Relaxed structures from a DFT study of the aqueous cleavage of the Si-C bond of SiF3-CH2SiH3 (a cluster model of SiC or SiCO) by acid hydrolysis with H3O⁺; 3 further explicit waters

They can include metastable forms and fragments. Learned potentials proposed many of the starting structures.

The reactants' complex (1 C, 3 F, 14 H, 4 O and 2 Si atoms, charge +1, singlet), relaxed in B3LYP-D4 in a continuum of water:
24
pbc="F F F"
F 0.314 1.424 1.927
Si 0.35 2.26 0.561
F 1.632 3.208 0.728
F -0.883 3.272 0.621
C 0.47 1.258 -0.946
Si 2.068 0.296 -1.239
O -1.242 -1.703 0.693
O -0.502 -2.211 -1.723
O -2.355 0.619 0.745
O 0.791 -1.482 2.255
H 0.344 1.952 -1.797
H -0.378 0.556 -0.972
H 3.226 1.224 -1.224
H 2.263 -0.729 -0.187
H 1.996 -0.364 -2.564
H 1.612 -1.747 1.807
H -0.949 -1.898 -0.266
H -0.41 -1.634 1.289
H -0.779 -1.515 -2.341
H -0.904 -3.026 -2.065
H -2.846 0.791 1.565
H -2.994 0.769 0.03
H -1.71 -0.794 0.706
H 0.887 -0.525 2.396

The products' complex (1 C, 3 F, 14 H, 4 O and 2 Si atoms, charge +1, singlet), relaxed in B3LYP-D4 in a continuum of water:
24
pbc="F F F"
F -1.514 -1.038 2.316
Si -1.184 0.51 2.437
F -0.039 0.674 3.518
F -2.489 1.178 3.047
C 0.126 -1.878 -0.781
Si 1.267 -2.207 0.662
O -1.749 1.011 -1.326
O -0.712 1.177 1.076
O 1.731 1.825 -0.099
O 0.609 1.602 -2.291
H 0.498 -1.035 -1.384
H 0.063 -2.767 -1.429
H 0.769 -3.33 1.499
H 2.632 -2.561 0.187
H 1.398 -1.013 1.537
H -2.074 0.12 -1.542
H -0.337 1.351 -2.025
H -2.475 1.62 -1.54
H -1.191 1.102 0.194
H 0.972 0.864 -2.814
H 0.994 1.583 0.504
H 2.427 1.164 0.053
H -0.888 -1.632 -0.431
H 1.164 1.678 -1.367

An intermediate (1 C, 3 F, 14 H, 4 O and 2 Si atoms, charge +1, singlet), relaxed in B3LYP-D4 in a continuum of water:
24
pbc="F F F"
F 2.178 0.173 -2.947
Si 1.52 -0.422 -1.53
F 2.792 0.105 -0.655
F 1.543 -1.955 -2.079
C -0.051 0.553 -1.575
Si 0.088 2.343 -1.028
O -1.532 -2.199 0.302
O 1.042 -1.291 0.176
O -1.813 -0.161 1.832
O 0.648 0.323 2.34
H -0.398 0.58 -2.623
H -0.842 0.082 -0.972
H -1.232 3.014 -1.144
H 0.533 2.443 0.385
H 1.065 3.079 -1.871
H -1.765 -3.051 0.707
H -1.773 -0.976 1.203
H -2.013 -2.163 -0.542
H 1.025 -0.696 0.968
H 0.165 -1.75 0.176
H -2.21 0.583 1.341
H -0.843 0.093 2.073
H 0.954 0.041 3.219
H 0.918 1.252 2.244

An intermediate (1 C, 3 F, 14 H, 4 O and 2 Si atoms, charge +1, singlet), relaxed in B3LYP-D4 in a continuum of water:
24
pbc="F F F"
F 1.386 -0.03 -3.094
Si 0.051 0.217 -2.07
F -1.421 0.266 -1.072
F -0.928 0.41 -3.369
C 0.789 1.692 -1.211
Si 2.018 1.261 0.136
O -1.807 0.956 1.298
O -0.835 -2.55 0.413
O 0.244 -1.359 -1.454
O -0.7 -0.99 2.533
H 1.337 2.297 -1.952
H 0.01 2.329 -0.764
H 1.375 0.482 1.226
H 3.138 0.448 -0.405
H 2.592 2.494 0.737
H -1.358 0.228 1.869
H -1.368 1.808 1.482
H -1.643 0.717 0.32
H -0.787 -1.986 1.249
H -1.777 -2.702 0.214
H 1.002 -1.853 -1.803
H -0.392 -2.01 -0.406
H 0.221 -0.807 2.792
H -1.147 -1.316 3.333
